Relaxed structures: AlAs0.0625Sb0.9375/In0.75Al0.25As on AlSb(001)

Each layer is strained to the substrate's lattice, and an alloy is one quasirandom cell.

A superlattice of the two layers (Al29As26In19Sb22), relaxed in r2SCAN:
96
Lattice="8.7186 0 0 0 8.7186 0 0 0 35.5982" pbc="T T T"
Al 0.021 4.363 0.802
Al 4.34 4.363 0.812
Al 0.107 8.714 0.853
Al 4.252 8.714 0.883
Sb 2.177 4.361 2.338
Sb 6.542 4.363 2.301
As 2.172 8.716 2.296
Sb 6.546 8.714 2.282
Al 2.176 2.064 3.736
Al 2.176 6.654 3.739
Al 6.542 2.17 3.812
Al 6.542 6.547 3.82
Sb 0.018 2.16 5.315
Sb 4.34 2.16 5.309
Sb 0.019 6.557 5.319
Sb 4.339 6.558 5.313
Al 0.015 4.358 6.84
Al 4.344 4.358 6.837
Al 4.361 0 6.863
Al 8.716 0 6.866
Sb 2.18 0 8.387
Sb 6.538 0 8.391
Sb 2.179 4.359 8.39
Sb 6.54 4.359 8.391
Al 2.178 2.176 9.916
Al 6.54 2.162 9.94
Al 2.178 6.542 9.916
Al 6.54 6.556 9.94
Sb 0.016 2.149 11.469
Sb 4.343 2.157 11.461
Sb 0.016 6.569 11.471
Sb 4.343 6.561 11.462
Al 0.006 4.358 12.947
Al 4.255 0.001 13.042
Al 4.354 4.358 12.951
Al 0.104 0.001 13.07
As 2.196 0.001 14.487
Sb 6.523 0.002 14.493
Sb 2.177 4.357 14.472
Sb 6.542 4.356 14.468
Al 2.195 2.082 15.913
Al 2.195 6.636 15.907
Al 6.523 2.188 16.017
Al 6.523 6.53 16.006
Sb 0.026 6.567 17.445
Sb 0.029 2.15 17.457
Sb 4.328 2.254 17.513
Sb 4.33 6.463 17.5
Al 4.329 4.365 19.144
In 4.356 8.712 19.143
In 0.035 4.365 19.152
In 0.005 8.712 19.217
As 6.425 4.365 20.513
As 2.3 4.373 20.586
As 2.21 8.704 20.676
As 6.51 8.714 20.654
In 2.251 2.197 22.109
In 6.47 2.211 22.084
In 6.474 6.508 22.101
In 2.252 6.52 22.164
As 8.713 2.194 23.48
As 8.697 6.527 23.532
As 4.367 2.184 23.706
As 4.392 6.535 23.753
Al 4.381 0.022 25.012
In 8.689 0.024 24.989
Al 4.38 4.339 25.008
In 8.69 4.339 24.991
As 2.288 0.001 26.346
As 2.28 4.359 26.315
As 6.421 0.104 26.439
As 6.432 4.256 26.41
In 2.241 2.199 27.826
Al 6.48 2.2 27.821
In 2.246 6.52 27.828
In 6.479 6.523 27.821
As 8.613 2.186 29.125
As 8.717 6.537 29.22
As 4.471 2.286 29.306
As 4.369 6.438 29.405
In 4.383 0.027 30.73
In 8.694 0.028 30.664
Al 4.393 4.338 30.74
In 8.683 4.336 30.682
As 2.163 0.021 32.146
As 2.269 4.335 32.055
As 6.556 0.003 32.209
As 6.448 4.354 32.163
In 2.193 2.204 33.626
In 2.193 6.513 33.579
In 6.528 2.176 33.694
In 6.528 6.54 33.683
As 0.04 6.539 35.143
As 0.031 2.178 35.164
As 4.33 2.163 35.19
As 4.321 6.555 35.169
